Relaxed structures from a DFT study of Zn at the Σ17 (530)[001] symmetric tilt grain boundary in bcc Mo

They can include metastable forms and reference structures, such as a clean host or a free molecule. Learned potentials proposed many of the starting structures, and made any amorphous part.

A periodic cell (Mo143Zn), relaxed in r2SCAN with the first 24 atoms held:
144
Lattice="9.4523 0 0 4.7262 9.186 0 0 0 26.3686" pbc="T T T"
Mo 3.284 4.9 0.523
Mo 6.435 4.9 0.523
Mo 9.585 4.9 0.523
Mo 4.811 7.105 0.649
Mo 7.962 7.105 0.649
Mo 11.112 7.105 0.649
Mo 2.116 0.154 1.606
Mo 5.267 0.154 1.606
Mo 8.418 0.154 1.606
Mo 3.649 2.293 1.946
Mo 6.8 2.293 1.946
Mo 9.951 2.293 1.946
Mo 6.012 6.886 24.422
Mo 9.163 6.886 24.422
Mo 12.314 6.886 24.422
Mo 4.479 4.747 24.763
Mo 7.63 4.747 24.763
Mo 10.781 4.747 24.763
Mo 2.448 2.512 25.72
Mo 5.598 2.512 25.72
Mo 8.749 2.512 25.72
Mo 0.921 0.307 25.845
Mo 4.072 0.307 25.845
Mo 7.223 0.307 25.845
Mo 5.052 4.437 2.585
Mo 8.203 4.435 2.584
Mo 11.353 4.436 2.584
Mo 3.486 6.629 3.045
Mo 6.639 6.63 3.046
Mo 9.789 6.63 3.042
Mo 5.149 8.743 3.641
Mo 8.3 8.747 3.647
Mo 11.45 8.746 3.647
Mo 1.995 1.759 4.182
Mo 5.146 1.759 4.181
Mo 8.298 1.759 4.181
Mo 3.546 3.899 4.705
Mo 6.696 3.9 4.704
Mo 9.847 3.904 4.704
Mo 5.119 6.061 5.241
Mo 8.27 6.061 5.239
Mo 11.419 6.06 5.241
Mo 6.706 8.213 5.796
Mo 9.857 8.211 5.796
Mo 13.006 8.21 5.797
Mo 3.558 1.187 6.326
Mo 6.708 1.189 6.322
Mo 9.857 1.188 6.314
Mo 1.972 3.345 6.88
Mo 5.122 3.345 6.88
Mo 8.274 3.348 6.876
Mo 3.549 5.507 7.402
Mo 6.702 5.507 7.398
Mo 9.853 5.513 7.412
Mo 5.137 7.656 7.955
Mo 8.29 7.653 7.95
Mo 11.44 7.655 7.953
Mo 1.988 0.634 8.496
Mo 5.145 0.629 8.501
Mo 8.294 0.639 8.484
Mo 3.532 2.768 9.028
Mo 6.674 2.777 9.024
Mo 9.832 2.771 9.022
Mo 5.095 4.971 9.547
Mo 8.249 4.977 9.542
Mo 11.399 4.977 9.548
Mo 6.768 7.086 10.15
Mo 13.074 7.101 10.145
Mo 9.936 7.112 10.204
Mo 0.495 0.085 10.598
Mo 3.646 0.073 10.58
Mo 6.812 0.099 10.584
Mo 1.84 2.243 11.279
Mo 4.99 2.203 11.319
Mo 8.152 2.238 11.263
Mo 3.395 4.38 11.57
Mo 6.528 4.386 11.572
Mo 9.676 4.382 11.58
Mo 5.467 6.631 12.587
Mo 8.577 6.595 12.553
Zn 10.225 8.749 12.645
Mo 11.822 6.572 12.658
Mo 13.315 8.841 12.657
Mo 7.018 8.857 12.652
Mo 4.546 4.289 13.722
Mo 7.697 4.279 13.713
Mo 10.856 4.273 13.712
Mo 2.955 2.116 13.948
Mo 6.128 2.089 13.899
Mo 9.283 2.111 13.907
Mo 8.905 9.094 14.736
Mo 5.76 9.078 14.753
Mo 12.071 9.074 14.774
Mo 4.239 6.923 15.138
Mo 7.388 6.944 15.127
Mo 10.524 6.944 15.094
Mo 2.799 4.793 15.764
Mo 5.955 4.785 15.757
Mo 9.102 4.786 15.758
Mo 4.374 2.594 16.243
Mo 7.516 2.581 16.233
Mo 10.669 2.579 16.242
Mo 5.866 0.447 16.802
Mo 2.73 0.454 16.808
Mo 9.029 0.452 16.815
Mo 5.882 7.45 17.347
Mo 9.029 7.452 17.342
Mo 12.18 7.45 17.354
Mo 4.328 5.301 17.884
Mo 7.481 5.301 17.877
Mo 10.629 5.305 17.872
Mo 2.755 3.134 18.417
Mo 5.907 3.131 18.415
Mo 9.056 3.132 18.416
Mo 1.173 0.976 18.974
Mo 4.322 0.976 18.966
Mo 7.47 0.976 18.965
Mo 4.322 7.999 19.495
Mo 7.475 7.997 19.49
Mo 10.622 7.997 19.494
Mo 5.907 5.834 20.049
Mo 9.058 5.835 20.047
Mo 12.207 5.835 20.05
Mo 4.331 3.665 20.577
Mo 7.481 3.666 20.576
Mo 10.632 3.669 20.576
Mo 2.746 1.508 21.129
Mo 5.898 1.509 21.13
Mo 9.048 1.508 21.13
Mo 5.899 8.53 21.669
Mo 9.05 8.531 21.665
Mo 12.2 8.532 21.667
Mo 4.354 6.382 22.19
Mo 7.506 6.383 22.191
Mo 10.656 6.383 22.193
Mo 2.785 4.18 22.719
Mo 5.935 4.18 22.72
Mo 9.086 4.18 22.718
Mo 1.117 2.056 23.326
Mo 4.268 2.055 23.326
Mo 7.42 2.056 23.328
Mo 7.412 9.046 23.784
Mo 10.563 9.046 23.786
Mo 13.714 9.046 23.785

A periodic cell (Mo143Zn), relaxed in r2SCAN with the first 24 atoms held:
144
Lattice="9.4523 0 0 4.7262 9.186 0 0 0 26.3686" pbc="T T T"
Mo 3.284 4.9 0.523
Mo 6.435 4.9 0.523
Mo 9.585 4.9 0.523
Mo 4.811 7.105 0.649
Mo 7.962 7.105 0.649
Mo 11.112 7.105 0.649
Mo 2.116 0.154 1.606
Mo 5.267 0.154 1.606
Mo 8.418 0.154 1.606
Mo 3.649 2.293 1.946
Mo 6.8 2.293 1.946
Mo 9.951 2.293 1.946
Mo 6.012 6.886 24.422
Mo 9.163 6.886 24.422
Mo 12.314 6.886 24.422
Mo 4.479 4.747 24.763
Mo 7.63 4.747 24.763
Mo 10.781 4.747 24.763
Mo 2.448 2.512 25.72
Mo 5.598 2.512 25.72
Mo 8.749 2.512 25.72
Mo 0.921 0.307 25.845
Mo 4.072 0.307 25.845
Mo 7.223 0.307 25.845
Mo 5.048 4.445 2.581
Mo 8.198 4.443 2.583
Mo 11.35 4.446 2.584
Mo 3.483 6.641 3.042
Mo 6.635 6.643 3.04
Mo 9.785 6.639 3.04
Mo 5.145 8.76 3.646
Mo 8.297 8.758 3.645
Mo 11.447 8.759 3.646
Mo 1.991 1.774 4.176
Mo 5.143 1.777 4.178
Mo 8.293 1.775 4.182
Mo 3.54 3.92 4.702
Mo 6.692 3.921 4.696
Mo 9.843 3.92 4.705
Mo 5.113 6.077 5.234
Mo 8.263 6.078 5.236
Mo 11.414 6.082 5.238
Mo 6.698 8.239 5.795
Mo 9.85 8.233 5.787
Mo 13.001 8.233 5.79
Mo 3.549 1.214 6.312
Mo 6.699 1.215 6.32
Mo 9.85 1.216 6.316
Mo 1.964 3.377 6.869
Mo 5.115 3.374 6.875
Mo 8.264 3.375 6.876
Mo 3.538 5.541 7.399
Mo 6.691 5.534 7.394
Mo 9.841 5.539 7.398
Mo 5.128 7.691 7.937
Mo 8.277 7.688 7.939
Mo 11.429 7.688 7.958
Mo 1.976 0.691 8.489
Mo 5.129 0.668 8.477
Mo 8.275 0.667 8.483
Mo 3.534 2.822 9.019
Mo 6.675 2.813 9.019
Mo 9.819 2.813 9.028
Mo 5.088 5.022 9.542
Mo 8.241 5.02 9.548
Mo 11.384 4.991 9.543
Mo 6.752 7.13 10.126
Mo 9.908 7.148 10.134
Mo 13.055 7.138 10.139
Mo 0.466 0.115 10.573
Mo 3.62 0.129 10.567
Mo 6.769 0.156 10.598
Mo 4.975 2.301 11.244
Mo 8.202 2.296 11.248
Zn 1.869 2.251 11.407
Mo 6.54 4.43 11.574
Mo 3.394 4.467 11.586
Mo 9.685 4.476 11.588
Mo 8.546 6.685 12.501
Mo 11.705 6.707 12.493
Mo 5.431 6.673 12.557
Mo 6.95 8.889 12.637
Mo 13.273 8.877 12.648
Mo 10.111 8.88 12.651
Mo 4.589 4.257 13.69
Mo 7.746 4.28 13.699
Mo 10.934 4.251 13.693
Mo 6.199 2.083 13.845
Mo 9.317 2.086 13.895
Mo 3.023 2.038 13.998
Mo 5.765 9.04 14.776
Mo 8.91 9.017 14.791
Mo 12.062 9.022 14.778
Mo 4.228 6.882 15.114
Mo 7.375 6.883 15.113
Mo 10.534 6.872 15.109
Mo 2.825 4.743 15.774
Mo 5.971 4.734 15.757
Mo 9.13 4.735 15.765
Mo 4.395 2.546 16.235
Mo 7.539 2.544 16.223
Mo 10.694 2.544 16.245
Mo 2.727 0.413 16.836
Mo 5.88 0.415 16.826
Mo 9.031 0.416 16.82
Mo 5.885 7.408 17.35
Mo 9.034 7.403 17.355
Mo 12.184 7.408 17.354
Mo 4.34 5.263 17.882
Mo 7.49 5.261 17.877
Mo 10.64 5.262 17.882
Mo 2.766 3.098 18.424
Mo 5.92 3.098 18.423
Mo 9.067 3.097 18.421
Mo 1.179 0.943 18.977
Mo 4.331 0.944 18.972
Mo 7.483 0.943 18.973
Mo 4.33 7.966 19.496
Mo 7.481 7.964 19.499
Mo 10.631 7.965 19.495
Mo 5.913 5.808 20.052
Mo 9.063 5.806 20.052
Mo 12.215 5.808 20.053
Mo 4.337 3.64 20.581
Mo 7.486 3.641 20.577
Mo 10.637 3.642 20.581
Mo 2.752 1.487 21.133
Mo 5.902 1.486 21.134
Mo 9.053 1.487 21.133
Mo 5.904 8.511 21.671
Mo 9.054 8.511 21.669
Mo 12.205 8.511 21.669
Mo 4.358 6.366 22.191
Mo 7.508 6.365 22.192
Mo 10.66 6.367 22.192
Mo 2.787 4.166 22.723
Mo 5.938 4.166 22.723
Mo 9.089 4.166 22.724
Mo 1.122 2.045 23.33
Mo 4.272 2.045 23.33
Mo 7.422 2.045 23.328
Mo 7.415 9.035 23.786
Mo 10.566 9.036 23.787
Mo 13.717 9.035 23.786

A periodic cell (Mo143Zn), relaxed in r2SCAN with the first 24 atoms held:
144
Lattice="9.4523 0 0 4.7262 9.186 0 0 0 26.3686" pbc="T T T"
Mo 3.284 4.9 0.523
Mo 6.435 4.9 0.523
Mo 9.585 4.9 0.523
Mo 4.811 7.105 0.649
Mo 7.962 7.105 0.649
Mo 11.112 7.105 0.649
Mo 2.116 0.154 1.606
Mo 5.267 0.154 1.606
Mo 8.418 0.154 1.606
Mo 3.649 2.293 1.946
Mo 6.8 2.293 1.946
Mo 9.951 2.293 1.946
Mo 6.012 6.886 24.422
Mo 9.163 6.886 24.422
Mo 12.314 6.886 24.422
Mo 4.479 4.747 24.763
Mo 7.63 4.747 24.763
Mo 10.781 4.747 24.763
Mo 2.448 2.512 25.72
Mo 5.598 2.512 25.72
Mo 8.749 2.512 25.72
Mo 0.921 0.307 25.845
Mo 4.072 0.307 25.845
Mo 7.223 0.307 25.845
Mo 5.049 4.441 2.583
Mo 8.2 4.44 2.581
Mo 11.35 4.439 2.584
Mo 3.485 6.636 3.047
Mo 6.635 6.637 3.046
Mo 9.786 6.634 3.04
Mo 5.146 8.751 3.64
Mo 8.298 8.753 3.649
Mo 11.447 8.752 3.648
Mo 1.992 1.76 4.179
Mo 5.143 1.766 4.181
Mo 8.293 1.762 4.178
Mo 3.543 3.907 4.698
Mo 6.693 3.906 4.699
Mo 9.844 3.913 4.709
Mo 5.112 6.07 5.241
Mo 8.263 6.071 5.232
Mo 11.415 6.071 5.234
Mo 6.701 8.219 5.797
Mo 9.851 8.218 5.788
Mo 13.001 8.222 5.797
Mo 3.555 1.202 6.318
Mo 6.707 1.199 6.32
Mo 9.854 1.194 6.318
Mo 1.967 3.356 6.863
Mo 5.117 3.351 6.879
Mo 8.268 3.354 6.862
Mo 3.547 5.516 7.39
Mo 6.693 5.518 7.389
Mo 9.846 5.543 7.414
Mo 11.447 7.674 7.949
Mo 5.132 7.674 7.952
Mo 8.276 7.677 7.953
Mo 5.134 0.619 8.494
Mo 1.976 0.657 8.485
Mo 8.279 0.658 8.489
Mo 3.526 2.792 9.015
Mo 6.67 2.798 9.013
Mo 9.825 2.787 9.004
Mo 5.091 5.007 9.535
Mo 8.23 4.973 9.507
Mo 11.402 4.971 9.507
Mo 6.785 7.113 10.149
Mo 13.035 7.115 10.146
Zn 9.915 7.077 10.299
Mo 0.484 0.118 10.594
Mo 3.634 0.121 10.601
Mo 6.792 0.141 10.605
Mo 5.003 2.286 11.237
Mo 1.844 2.281 11.257
Mo 8.161 2.282 11.258
Mo 9.706 4.451 11.536
Mo 3.392 4.426 11.565
Mo 6.537 4.426 11.57
Mo 5.461 6.677 12.542
Mo 10.102 8.813 12.624
Mo 6.984 8.87 12.636
Mo 13.282 8.864 12.65
Mo 11.796 6.648 12.663
Mo 8.664 6.564 12.835
Mo 4.576 4.292 13.702
Mo 7.716 4.266 13.711
Mo 10.859 4.292 13.695
Mo 9.35 2.095 13.833
Mo 3.034 2.103 13.868
Mo 6.175 2.072 13.855
Mo 5.78 9.056 14.773
Mo 8.934 9.086 14.78
Mo 12.073 9.061 14.782
Mo 4.238 6.916 15.13
Mo 7.38 6.925 15.146
Mo 10.541 6.92 15.156
Mo 2.814 4.77 15.746
Mo 5.965 4.762 15.765
Mo 9.115 4.766 15.754
Mo 4.383 2.576 16.231
Mo 7.533 2.564 16.229
Mo 10.681 2.575 16.222
Mo 2.732 0.445 16.823
Mo 5.881 0.445 16.828
Mo 9.032 0.444 16.821
Mo 5.882 7.433 17.362
Mo 9.034 7.438 17.359
Mo 12.189 7.434 17.361
Mo 4.332 5.286 17.882
Mo 7.485 5.286 17.88
Mo 10.637 5.285 17.881
Mo 2.76 3.124 18.415
Mo 5.912 3.121 18.419
Mo 9.062 3.123 18.417
Mo 1.177 0.969 18.973
Mo 4.328 0.968 18.974
Mo 7.48 0.967 18.973
Mo 4.328 7.986 19.497
Mo 7.477 7.987 19.5
Mo 10.63 7.987 19.501
Mo 5.911 5.823 20.055
Mo 9.062 5.825 20.052
Mo 12.212 5.823 20.052
Mo 4.333 3.658 20.579
Mo 7.485 3.658 20.578
Mo 10.635 3.658 20.578
Mo 2.748 1.503 21.131
Mo 5.9 1.503 21.134
Mo 9.051 1.502 21.131
Mo 5.902 8.526 21.669
Mo 9.053 8.525 21.67
Mo 12.204 8.525 21.67
Mo 4.358 6.378 22.193
Mo 7.509 6.377 22.195
Mo 10.659 6.377 22.194
Mo 2.787 4.175 22.721
Mo 5.937 4.176 22.723
Mo 9.088 4.175 22.721
Mo 1.122 2.053 23.328
Mo 4.273 2.053 23.329
Mo 7.423 2.054 23.329
Mo 7.414 9.043 23.786
Mo 10.564 9.043 23.787
Mo 13.716 9.043 23.786

A periodic cell (Mo143Zn), relaxed in r2SCAN with the first 24 atoms held:
144
Lattice="9.4523 0 0 4.7262 9.186 0 0 0 26.3686" pbc="T T T"
Mo 3.284 4.9 0.523
Mo 6.435 4.9 0.523
Mo 9.585 4.9 0.523
Mo 4.811 7.105 0.649
Mo 7.962 7.105 0.649
Mo 11.112 7.105 0.649
Mo 2.116 0.154 1.606
Mo 5.267 0.154 1.606
Mo 8.418 0.154 1.606
Mo 3.649 2.293 1.946
Mo 6.8 2.293 1.946
Mo 9.951 2.293 1.946
Mo 6.012 6.886 24.422
Mo 9.163 6.886 24.422
Mo 12.314 6.886 24.422
Mo 4.479 4.747 24.763
Mo 7.63 4.747 24.763
Mo 10.781 4.747 24.763
Mo 2.448 2.512 25.72
Mo 5.598 2.512 25.72
Mo 8.749 2.512 25.72
Mo 0.921 0.307 25.845
Mo 4.072 0.307 25.845
Mo 7.223 0.307 25.845
Mo 5.048 4.438 2.578
Mo 8.199 4.442 2.585
Mo 11.349 4.444 2.585
Mo 3.484 6.636 3.045
Mo 6.631 6.635 3.043
Mo 9.784 6.636 3.046
Mo 5.144 8.759 3.648
Mo 8.295 8.754 3.647
Mo 11.447 8.753 3.647
Mo 1.987 1.767 4.18
Mo 5.139 1.766 4.181
Mo 8.291 1.767 4.181
Mo 3.538 3.912 4.706
Mo 6.691 3.912 4.706
Mo 9.841 3.908 4.702
Mo 5.111 6.074 5.23
Mo 8.261 6.073 5.24
Mo 11.412 6.072 5.245
Mo 6.698 8.224 5.794
Mo 9.848 8.223 5.798
Mo 12.998 8.224 5.797
Mo 3.55 1.203 6.318
Mo 6.7 1.202 6.322
Mo 9.85 1.212 6.338
Mo 1.959 3.357 6.877
Mo 5.112 3.36 6.876
Mo 8.263 3.358 6.875
Mo 3.542 5.524 7.4
Mo 6.686 5.527 7.394
Mo 9.841 5.519 7.394
Mo 5.127 7.678 7.952
Mo 8.282 7.681 7.95
Mo 11.429 7.682 7.959
Mo 5.131 0.649 8.497
Mo 1.976 0.652 8.492
Mo 8.276 0.655 8.494
Mo 3.526 2.79 9.017
Mo 6.67 2.794 9.019
Mo 9.815 2.831 9.079
Mo 5.087 4.994 9.54
Mo 8.221 5.008 9.508
Mo 11.407 4.998 9.514
Mo 6.763 7.107 10.154
Mo 9.917 7.075 10.162
Mo 13.065 7.114 10.156
Mo 0.481 0.115 10.605
Mo 3.638 0.098 10.596
Mo 6.78 0.128 10.611
Mo 1.856 2.249 11.263
Mo 4.995 2.273 11.259
Mo 8.16 2.267 11.263
Zn 9.705 4.475 11.496
Mo 3.374 4.415 11.581
Mo 6.534 4.411 11.569
Mo 5.467 6.679 12.544
Mo 11.789 6.662 12.604
Mo 8.656 6.639 12.713
Mo 10.116 8.834 12.665
Mo 6.988 8.862 12.659
Mo 13.29 8.852 12.666
Mo 4.588 4.294 13.694
Mo 7.743 4.275 13.683
Mo 10.862 4.255 13.699
Mo 6.184 2.089 13.841
Mo 3.016 2.116 13.864
Mo 9.328 2.071 13.88
Mo 5.781 9.047 14.786
Mo 8.92 9.074 14.79
Mo 12.072 9.056 14.786
Mo 4.242 6.898 15.132
Mo 7.396 6.913 15.121
Mo 10.54 6.911 15.13
Mo 2.813 4.753 15.728
Mo 9.128 4.756 15.733
Mo 5.972 4.752 15.753
Mo 4.389 2.569 16.222
Mo 7.539 2.561 16.226
Mo 10.688 2.565 16.229
Mo 2.733 0.437 16.83
Mo 5.882 0.436 16.827
Mo 9.033 0.438 16.826
Mo 5.886 7.422 17.356
Mo 9.038 7.424 17.354
Mo 12.191 7.421 17.354
Mo 4.336 5.281 17.88
Mo 7.492 5.278 17.871
Mo 10.639 5.279 17.87
Mo 2.764 3.122 18.412
Mo 5.916 3.116 18.415
Mo 9.066 3.118 18.411
Mo 1.178 0.959 18.972
Mo 4.331 0.96 18.973
Mo 7.481 0.96 18.971
Mo 4.33 7.981 19.496
Mo 7.48 7.978 19.497
Mo 10.632 7.979 19.497
Mo 5.91 5.817 20.047
Mo 9.063 5.819 20.05
Mo 12.214 5.819 20.05
Mo 4.335 3.652 20.577
Mo 7.486 3.655 20.575
Mo 10.637 3.654 20.574
Mo 2.752 1.499 21.129
Mo 5.903 1.498 21.131
Mo 9.054 1.498 21.129
Mo 5.904 8.519 21.667
Mo 9.055 8.521 21.668
Mo 12.205 8.521 21.668
Mo 4.36 6.374 22.19
Mo 7.511 6.373 22.194
Mo 10.661 6.373 22.192
Mo 2.788 4.173 22.72
Mo 5.938 4.174 22.719
Mo 9.089 4.173 22.721
Mo 1.121 2.051 23.327
Mo 4.273 2.051 23.329
Mo 7.423 2.051 23.328
Mo 7.415 9.042 23.785
Mo 10.566 9.041 23.785
Mo 13.717 9.041 23.785

A periodic cell (Mo143Zn), relaxed in r2SCAN with the first 24 atoms held:
144
Lattice="9.4523 0 0 4.7262 9.186 0 0 0 26.3686" pbc="T T T"
Mo 3.284 4.9 0.523
Mo 6.435 4.9 0.523
Mo 9.585 4.9 0.523
Mo 4.811 7.105 0.649
Mo 7.962 7.105 0.649
Mo 11.112 7.105 0.649
Mo 2.116 0.154 1.606
Mo 5.267 0.154 1.606
Mo 8.418 0.154 1.606
Mo 3.649 2.293 1.946
Mo 6.8 2.293 1.946
Mo 9.951 2.293 1.946
Mo 6.012 6.886 24.422
Mo 9.163 6.886 24.422
Mo 12.314 6.886 24.422
Mo 4.479 4.747 24.763
Mo 7.63 4.747 24.763
Mo 10.781 4.747 24.763
Mo 2.448 2.512 25.72
Mo 5.598 2.512 25.72
Mo 8.749 2.512 25.72
Mo 0.921 0.307 25.845
Mo 4.072 0.307 25.845
Mo 7.223 0.307 25.845
Mo 5.045 4.455 2.581
Mo 8.195 4.457 2.58
Mo 11.346 4.457 2.582
Mo 3.479 6.651 3.038
Mo 6.628 6.652 3.04
Mo 9.78 6.652 3.042
Mo 5.143 8.775 3.647
Mo 8.294 8.775 3.648
Mo 11.446 8.774 3.647
Mo 1.988 1.792 4.173
Mo 5.139 1.792 4.173
Mo 8.289 1.794 4.173
Mo 3.537 3.941 4.699
Mo 6.687 3.94 4.698
Mo 9.839 3.94 4.699
Mo 5.108 6.106 5.234
Mo 8.26 6.103 5.231
Mo 11.411 6.106 5.236
Mo 6.696 8.262 5.789
Mo 9.844 8.264 5.791
Mo 12.995 8.261 5.783
Mo 3.545 1.247 6.315
Mo 6.696 1.245 6.316
Mo 9.846 1.244 6.317
Mo 1.958 3.408 6.869
Mo 5.109 3.404 6.867
Mo 8.26 3.408 6.871
Mo 3.533 5.569 7.396
Mo 6.683 5.568 7.387
Mo 9.837 5.571 7.387
Mo 5.118 7.731 7.947
Mo 8.271 7.73 7.938
Mo 11.424 7.732 7.944
Mo 1.965 0.717 8.481
Mo 5.117 0.713 8.486
Mo 8.267 0.709 8.48
Mo 3.518 2.859 9.028
Mo 6.67 2.862 9.014
Mo 9.819 2.87 9.015
Mo 5.089 5.046 9.542
Mo 8.239 5.062 9.538
Mo 11.394 5.052 9.547
Mo 6.716 7.19 10.105
Mo 9.897 7.176 10.123
Mo 13.033 7.179 10.124
Mo 0.445 0.209 10.592
Mo 3.605 0.174 10.592
Mo 6.747 0.21 10.607
Mo 1.873 2.347 11.236
Mo 5.021 2.348 11.248
Mo 8.18 2.342 11.223
Mo 3.411 4.513 11.615
Mo 6.559 4.502 11.603
Mo 9.693 4.51 11.613
Mo 5.353 6.741 12.412
Mo 11.565 6.725 12.411
Zn 8.377 6.706 12.482
Mo 10.07 8.904 12.647
Mo 13.217 8.875 12.632
Mo 6.894 8.956 12.641
Mo 10.972 4.24 13.708
Mo 4.68 4.257 13.717
Mo 7.87 4.257 13.704
Mo 3.095 2.08 13.818
Mo 6.258 2.073 13.784
Mo 9.39 2.061 13.817
Mo 5.75 8.97 14.782
Mo 8.886 8.988 14.795
Mo 12.048 8.989 14.78
Mo 4.211 6.836 15.089
Mo 10.529 6.834 15.113
Mo 7.368 6.808 15.151
Mo 2.851 4.678 15.787
Mo 6.005 4.676 15.802
Mo 9.157 4.681 15.8
Mo 4.409 2.496 16.221
Mo 7.561 2.496 16.221
Mo 10.709 2.491 16.228
Mo 2.724 0.381 16.829
Mo 5.876 0.379 16.823
Mo 9.029 0.374 16.819
Mo 5.888 7.366 17.35
Mo 12.189 7.365 17.341
Mo 9.036 7.362 17.352
Mo 4.349 5.225 17.886
Mo 7.502 5.222 17.897
Mo 10.655 5.223 17.892
Mo 2.776 3.059 18.429
Mo 5.928 3.057 18.432
Mo 9.077 3.056 18.427
Mo 1.185 0.908 18.972
Mo 4.337 0.91 18.97
Mo 7.488 0.907 18.97
Mo 4.335 7.936 19.497
Mo 7.488 7.935 19.496
Mo 10.638 7.936 19.494
Mo 5.918 5.78 20.055
Mo 9.07 5.779 20.058
Mo 12.221 5.78 20.056
Mo 4.341 3.615 20.58
Mo 7.491 3.613 20.582
Mo 10.643 3.614 20.582
Mo 2.755 1.464 21.134
Mo 5.906 1.463 21.134
Mo 9.057 1.465 21.134
Mo 5.907 8.491 21.67
Mo 9.059 8.492 21.669
Mo 12.21 8.491 21.667
Mo 4.361 6.349 22.192
Mo 7.511 6.349 22.192
Mo 10.662 6.349 22.191
Mo 2.79 4.151 22.727
Mo 5.941 4.151 22.727
Mo 9.092 4.15 22.728
Mo 1.127 2.033 23.33
Mo 4.277 2.034 23.331
Mo 7.427 2.033 23.33
Mo 7.419 9.026 23.786
Mo 10.57 9.025 23.788
Mo 13.72 9.026 23.787

A periodic cell (Mo143Zn), relaxed in r2SCAN with the first 24 atoms held:
144
Lattice="9.4523 0 0 4.7262 9.186 0 0 0 26.3686" pbc="T T T"
Mo 3.284 4.9 0.523
Mo 6.435 4.9 0.523
Mo 9.585 4.9 0.523
Mo 4.811 7.105 0.649
Mo 7.962 7.105 0.649
Mo 11.112 7.105 0.649
Mo 2.116 0.154 1.606
Mo 5.267 0.154 1.606
Mo 8.418 0.154 1.606
Mo 3.649 2.293 1.946
Mo 6.8 2.293 1.946
Mo 9.951 2.293 1.946
Mo 6.012 6.886 24.422
Mo 9.163 6.886 24.422
Mo 12.314 6.886 24.422
Mo 4.479 4.747 24.763
Mo 7.63 4.747 24.763
Mo 10.781 4.747 24.763
Mo 2.448 2.512 25.72
Mo 5.598 2.512 25.72
Mo 8.749 2.512 25.72
Mo 0.921 0.307 25.845
Mo 4.072 0.307 25.845
Mo 7.223 0.307 25.845
Mo 5.049 4.444 2.583
Mo 8.199 4.439 2.583
Mo 11.35 4.439 2.583
Mo 3.482 6.631 3.042
Mo 6.632 6.63 3.044
Mo 9.784 6.633 3.043
Mo 5.145 8.745 3.645
Mo 8.295 8.749 3.647
Mo 11.449 8.75 3.647
Mo 1.989 1.763 4.179
Mo 5.141 1.765 4.173
Mo 8.293 1.763 4.182
Mo 3.538 3.905 4.705
Mo 6.691 3.903 4.702
Mo 9.841 3.906 4.705
Mo 8.263 6.066 5.237
Mo 11.415 6.065 5.239
Mo 5.112 6.07 5.255
Mo 6.696 8.212 5.787
Mo 9.848 8.215 5.796
Mo 13 8.212 5.788
Mo 3.552 1.197 6.312
Mo 6.695 1.197 6.314
Mo 9.851 1.193 6.311
Mo 1.963 3.36 6.875
Mo 5.113 3.351 6.878
Mo 8.266 3.359 6.877
Mo 3.536 5.512 7.401
Mo 6.69 5.511 7.397
Mo 9.839 5.505 7.41
Mo 8.281 7.664 7.943
Mo 11.427 7.662 7.95
Mo 5.13 7.689 7.993
Mo 2.008 0.662 8.436
Mo 8.251 0.651 8.449
Mo 5.126 0.646 8.488
Mo 3.513 2.788 9.026
Mo 6.66 2.792 9.025
Mo 9.811 2.731 9.057
Mo 5.081 4.979 9.549
Mo 8.235 4.99 9.544
Mo 11.383 4.97 9.547
Mo 6.774 7.08 10.137
Mo 9.913 7.105 10.146
Mo 13.037 7.075 10.154
Zn 0.464 0.108 10.468
Mo 3.612 0.106 10.574
Mo 6.801 0.108 10.588
Mo 1.817 2.256 11.341
Mo 4.982 2.271 11.266
Mo 8.124 2.284 11.273
Mo 3.369 4.407 11.598
Mo 6.52 4.411 11.597
Mo 9.678 4.411 11.591
Mo 5.426 6.677 12.471
Mo 8.596 6.682 12.554
Mo 11.76 6.699 12.591
Mo 7 8.851 12.628
Mo 10.135 8.858 12.636
Mo 13.318 8.888 12.641
Mo 4.585 4.299 13.713
Mo 7.735 4.301 13.72
Mo 10.878 4.3 13.719
Mo 3.009 2.126 13.897
Mo 6.161 2.106 13.89
Mo 9.299 2.125 13.926
Mo 5.77 9.067 14.744
Mo 12.076 9.071 14.744
Mo 8.927 9.07 14.765
Mo 4.245 6.925 15.12
Mo 7.39 6.92 15.12
Mo 10.543 6.922 15.122
Mo 2.825 4.779 15.77
Mo 5.976 4.774 15.774
Mo 9.126 4.776 15.777
Mo 4.39 2.576 16.235
Mo 7.539 2.571 16.242
Mo 10.695 2.576 16.241
Mo 2.735 0.446 16.816
Mo 5.889 0.449 16.82
Mo 9.041 0.446 16.811
Mo 5.887 7.443 17.346
Mo 12.191 7.447 17.348
Mo 9.039 7.445 17.354
Mo 4.343 5.293 17.882
Mo 7.493 5.293 17.884
Mo 10.644 5.293 17.884
Mo 2.77 3.123 18.42
Mo 5.92 3.124 18.421
Mo 9.072 3.122 18.422
Mo 1.184 0.967 18.973
Mo 4.335 0.967 18.97
Mo 7.484 0.967 18.971
Mo 4.333 7.99 19.494
Mo 7.483 7.989 19.495
Mo 10.633 7.989 19.497
Mo 5.915 5.83 20.051
Mo 9.067 5.829 20.053
Mo 12.217 5.83 20.05
Mo 4.337 3.659 20.578
Mo 7.488 3.66 20.578
Mo 10.64 3.66 20.579
Mo 2.753 1.504 21.133
Mo 5.904 1.503 21.132
Mo 9.055 1.502 21.132
Mo 5.906 8.526 21.669
Mo 9.056 8.527 21.667
Mo 12.207 8.527 21.668
Mo 4.361 6.379 22.192
Mo 7.511 6.379 22.193
Mo 10.662 6.378 22.193
Mo 2.788 4.178 22.72
Mo 5.939 4.177 22.721
Mo 9.09 4.177 22.722
Mo 1.123 2.053 23.328
Mo 4.271 2.053 23.329
Mo 7.423 2.054 23.329
Mo 7.416 9.042 23.786
Mo 10.567 9.043 23.785
Mo 13.718 9.043 23.786
